Relaxed structures: KHI2

Biaxial strain was applied to KHI2 in the (001) plane. Positive strain is tensile. Indices refer to the conventional cell of the ordered crystal (I4/mcm). The atoms and the rest of the lattice relaxed, so that the only stress is the imposed one.

KHI2 (I4/mcm), relaxed in PBEsol (our DFT code):
{"group": "I4/mcm", "cell": {"a": 7.895, "c": 8.624}, "sites": [["H", "4d", 0, 0.5, 0], ["I", "8h", 0.1712, 0.3288, 0], ["K", "4a", 0, 0, 0.25]]}

KHI2 (I4/mcm), relaxed in vdW-DF3-opt1 (Quantum ESPRESSO):
{"group": "I4/mcm", "cell": {"a": 7.895, "c": 8.282}, "sites": [["H", "4d", 0, 0.5, 0], ["I", "8h", 0.1716, 0.3284, 0], ["K", "4a", 0, 0, 0.25]]}

KHI2 (I4/mcm), relaxed in PBEsol+D3(BJ) (GPAW):
{"group": "I4/mcm", "cell": {"a": 7.767, "c": 8.099}, "sites": [["H", "4d", 0, 0.5, 0], ["I", "8h", 0.1733, 0.3267, 0], ["K", "4a", 0, 0, 0.25]]}

KHI2 (I4/mcm), -1.5% biaxial strain in the (001) plane, relaxed in r2SCAN (our DFT code):
{"group": "I4/mcm", "cell": {"a": 7.924, "c": 8.755}, "sites": [["H", "4d", 0, 0.5, 0], ["I", "8h", 0.1703, 0.3297, 0], ["K", "4a", 0, 0, 0.25]]}

KHI2 (I4/mcm), -1.5% biaxial strain in the (001) plane, relaxed in PBEsol (our DFT code):
{"group": "I4/mcm", "cell": {"a": 7.776, "c": 8.741}, "sites": [["H", "4d", 0, 0.5, 0], ["I", "8h", 0.1736, 0.3264, 0], ["K", "4a", 0, 0, 0.25]]}

KHI2 (I4/mcm), -1.5% biaxial strain in the (001) plane, relaxed in vdW-DF3-opt1 (Quantum ESPRESSO):
{"group": "I4/mcm", "cell": {"a": 7.777, "c": 8.406}, "sites": [["H", "4d", 0, 0.5, 0], ["I", "8h", 0.1739, 0.3261, 0], ["K", "4a", 0, 0, 0.25]]}

KHI2 (I4/mcm), -1.5% biaxial strain in the (001) plane, relaxed in PBEsol+D3(BJ) (GPAW):
{"group": "I4/mcm", "cell": {"a": 7.651, "c": 8.228}, "sites": [["H", "4d", 0, 0.5, 0], ["I", "8h", 0.1757, 0.3243, 0], ["K", "4a", 0, 0, 0.25]]}

KHI2 (I4/mcm), -1.5% biaxial strain in the (001) plane, relaxed in HSE06 (VASP):
{"group": "I4/mcm", "cell": {"a": 7.95, "c": 8.972}, "sites": [["H", "4d", 0, 0.5, 0], ["I", "8h", 0.1692, 0.3308, 0], ["K", "4a", 0, 0, 0.25]]}

KHI2 (I4/mcm), +1.5% biaxial strain in the (001) plane, relaxed in r2SCAN (our DFT code):
{"group": "I4/mcm", "cell": {"a": 8.165, "c": 8.549}, "sites": [["H", "4d", 0, 0.5, 0], ["I", "8h", 0.1659, 0.3341, 0], ["K", "4a", 0, 0, 0.25]]}

KHI2 (I4/mcm), +1.5% biaxial strain in the (001) plane, relaxed in PBEsol (our DFT code):
{"group": "I4/mcm", "cell": {"a": 8.013, "c": 8.515}, "sites": [["H", "4d", 0, 0.5, 0], ["I", "8h", 0.1689, 0.3311, 0], ["K", "4a", 0, 0, 0.25]]}

KHI2 (I4/mcm), +1.5% biaxial strain in the (001) plane, relaxed in vdW-DF3-opt1 (Quantum ESPRESSO):
{"group": "I4/mcm", "cell": {"a": 8.014, "c": 8.165}, "sites": [["H", "4d", 0, 0.5, 0], ["I", "8h", 0.1693, 0.3307, 0], ["K", "4a", 0, 0, 0.25]]}

KHI2 (I4/mcm), +1.5% biaxial strain in the (001) plane, relaxed in PBEsol+D3(BJ) (GPAW):
{"group": "I4/mcm", "cell": {"a": 7.884, "c": 7.977}, "sites": [["H", "4d", 0, 0.5, 0], ["I", "8h", 0.171, 0.329, 0], ["K", "4a", 0, 0, 0.25]]}

KHI2 (I4/mcm), +1.5% biaxial strain in the (001) plane, relaxed in HSE06 (VASP):
{"group": "I4/mcm", "cell": {"a": 8.192, "c": 8.787}, "sites": [["H", "4d", 0, 0.5, 0], ["I", "8h", 0.1647, 0.3353, 0], ["K", "4a", 0, 0, 0.25]]}

KHI2 (I4/mcm), +3% biaxial strain in the (001) plane, relaxed in r2SCAN (our DFT code):
{"group": "I4/mcm", "cell": {"a": 8.286, "c": 8.46}, "sites": [["H", "4d", 0, 0.5, 0], ["I", "8h", 0.1637, 0.3363, 0], ["K", "4a", 0, 0, 0.25]]}

KHI2 (I4/mcm), +3% biaxial strain in the (001) plane, relaxed in PBEsol (our DFT code):
{"group": "I4/mcm", "cell": {"a": 8.132, "c": 8.416}, "sites": [["H", "4d", 0, 0.5, 0], ["I", "8h", 0.1667, 0.3333, 0], ["K", "4a", 0, 0, 0.25]]}

KHI2 (I4/mcm), +3% biaxial strain in the (001) plane, relaxed in vdW-DF3-opt1 (Quantum ESPRESSO):
{"group": "I4/mcm", "cell": {"a": 8.133, "c": 8.06}, "sites": [["H", "4d", 0, 0.5, 0], ["I", "8h", 0.1671, 0.3329, 0], ["K", "4a", 0, 0, 0.25]]}

KHI2 (I4/mcm), +3% biaxial strain in the (001) plane, relaxed in PBEsol+D3(BJ) (GPAW):
{"group": "I4/mcm", "cell": {"a": 8.001, "c": 7.865}, "sites": [["H", "4d", 0, 0.5, 0], ["I", "8h", 0.1688, 0.3312, 0], ["K", "4a", 0, 0, 0.25]]}

KHI2 (I4/mcm), +3% biaxial strain in the (001) plane, relaxed in HSE06 (VASP):
{"group": "I4/mcm", "cell": {"a": 8.313, "c": 8.71}, "sites": [["H", "4d", 0, 0.5, 0], ["I", "8h", 0.1625, 0.3375, 0], ["K", "4a", 0, 0, 0.25]]}

KHI2 (I4/mcm), +3% biaxial strain in the (001) plane, other dimensions held, relaxed in r2SCAN (our DFT code):
{"group": "I4/mcm", "cell": {"a": 8.286, "c": 8.647}, "sites": [["H", "4d", 0, 0.5, 0], ["I", "8h", 0.1638, 0.3362, 0], ["K", "4a", 0, 0, 0.25]]}

KHI2 (I4/mcm), +3% biaxial strain in the (001) plane, other dimensions held, relaxed in PBEsol (our DFT code):
{"group": "I4/mcm", "cell": {"a": 8.132, "c": 8.625}, "sites": [["H", "4d", 0, 0.5, 0], ["I", "8h", 0.1668, 0.3332, 0], ["K", "4a", 0, 0, 0.25]]}

KHI2 (I4/mcm), +3% biaxial strain in the (001) plane, other dimensions held, relaxed in vdW-DF3-opt1 (Quantum ESPRESSO):
{"group": "I4/mcm", "cell": {"a": 8.133, "c": 8.281}, "sites": [["H", "4d", 0, 0.5, 0], ["I", "8h", 0.1674, 0.3326, 0], ["K", "4a", 0, 0, 0.25]]}

KHI2 (I4/mcm), +3% biaxial strain in the (001) plane, other dimensions held, relaxed in PBEsol+D3(BJ) (GPAW):
{"group": "I4/mcm", "cell": {"a": 8.001, "c": 8.099}, "sites": [["H", "4d", 0, 0.5, 0], ["I", "8h", 0.1691, 0.3309, 0], ["K", "4a", 0, 0, 0.25]]}

KHI2 (I4/mcm), +3% biaxial strain in the (001) plane, other dimensions held, relaxed in HSE06 (VASP):
{"group": "I4/mcm", "cell": {"a": 8.313, "c": 8.873}, "sites": [["H", "4d", 0, 0.5, 0], ["I", "8h", 0.1626, 0.3374, 0], ["K", "4a", 0, 0, 0.25]]}
